Relaxed point defects in PrBaTiAlO6 (P21/m)

Each is one defect in a periodic cell, named by the atoms that it adds and removes. Nearby atoms may have rearranged, and its site needn't be the most stable one. Unless it was free, the lattice is the bulk crystal's, which may come from another functional.

One interstitial Na atom (Al8Ba8NaO48Pr8Ti8, charge +1), loosely relaxed in r2SCAN:
81
Lattice="-5.4982 5.4994 -7.7543 -5.4982 -5.4994 -7.7543 -5.5079 5.4994 7.7515" pbc="T T T"
Ti -9.634 1.389 -13.537
Ba -9.606 -1.338 -11.617
Ba -12.385 1.39 -11.633
O -9.607 1.395 -11.598
Al -9.612 1.381 -9.66
O -10.958 0.035 -9.595
O -8.259 0.028 -9.583
O -13.772 2.779 -9.554
O -10.983 2.746 -9.5
O -8.269 2.722 -9.547
O -9.618 1.33 -7.766
Pr -9.563 -1.328 -7.744
O -6.952 -1.254 -7.718
Pr -6.869 1.329 -7.746
Pr -12.297 1.463 -7.747
Pr -9.705 4.079 -7.744
O -6.953 4.149 -7.724
Pr -15.139 4.201 -7.746
O -12.394 4.203 -7.723
O -5.481 0.019 -5.954
O -11.024 2.789 -5.99
O -5.521 2.788 -5.979
O -10.992 -0.001 -5.895
O -8.225 -0.008 -5.902
O -13.739 2.815 -5.938
O -8.235 2.759 -5.942
O -8.274 5.449 -5.896
O -13.744 5.508 -5.902
O -11.047 5.498 -5.898
O -5.538 5.483 -5.943
Al -6.877 -1.357 -5.819
Ti -9.607 1.374 -5.792
Ti -4.127 1.463 -5.78
Al -6.89 4.101 -5.825
Al -12.395 4.154 -5.828
Ti -9.7 6.894 -5.788
O -5.525 -2.721 -5.747
O -6.898 -1.356 -3.889
Ba -9.621 -1.346 -3.868
Ba -4.128 -1.349 -3.879
Ba -12.381 1.383 -3.859
Ba -6.888 1.381 -3.869
O -12.398 4.14 -3.889
Ba -9.623 4.144 -3.852
O -6.859 4.105 -3.884
Ba -12.4 6.872 -3.87
O -9.652 6.927 -3.851
O -9.609 1.395 -3.848
O -4.146 1.433 -3.842
O -10.995 2.743 -1.984
Ti -12.381 9.574 -1.954
Ti -6.901 -1.337 -1.944
Al -9.634 1.387 -1.918
Al -4.172 1.378 -1.906
Ti -12.376 4.138 -1.95
Ti -6.808 4.14 -1.949
Al -9.618 6.936 -1.913
O -8.28 0.046 -1.838
O -5.513 0.034 -1.838
O -2.813 -0.011 -1.842
O -10.967 5.545 -1.783
O -8.231 5.59 -1.841
O -10.99 8.243 -1.756
O -5.489 2.747 -1.727
O -2.79 2.722 -1.737
O -8.258 2.788 -1.731
Pr -1.756 1.024 0.008
O -4.139 1.237 -0.012
O -9.562 1.27 -0.017
Pr -6.952 1.363 0.009
Na -10.992 2.776 0.011
O -6.865 4.303 0.03
Pr -9.244 4.529 0.009
O -9.549 6.895 -0.012
O -8.228 2.815 1.747
O -5.527 2.784 1.744
O -2.76 2.75 1.757
Al -6.838 4.155 1.926
O -8.192 5.551 1.862
O -6.868 4.099 3.859
O -5.524 5.51 5.962
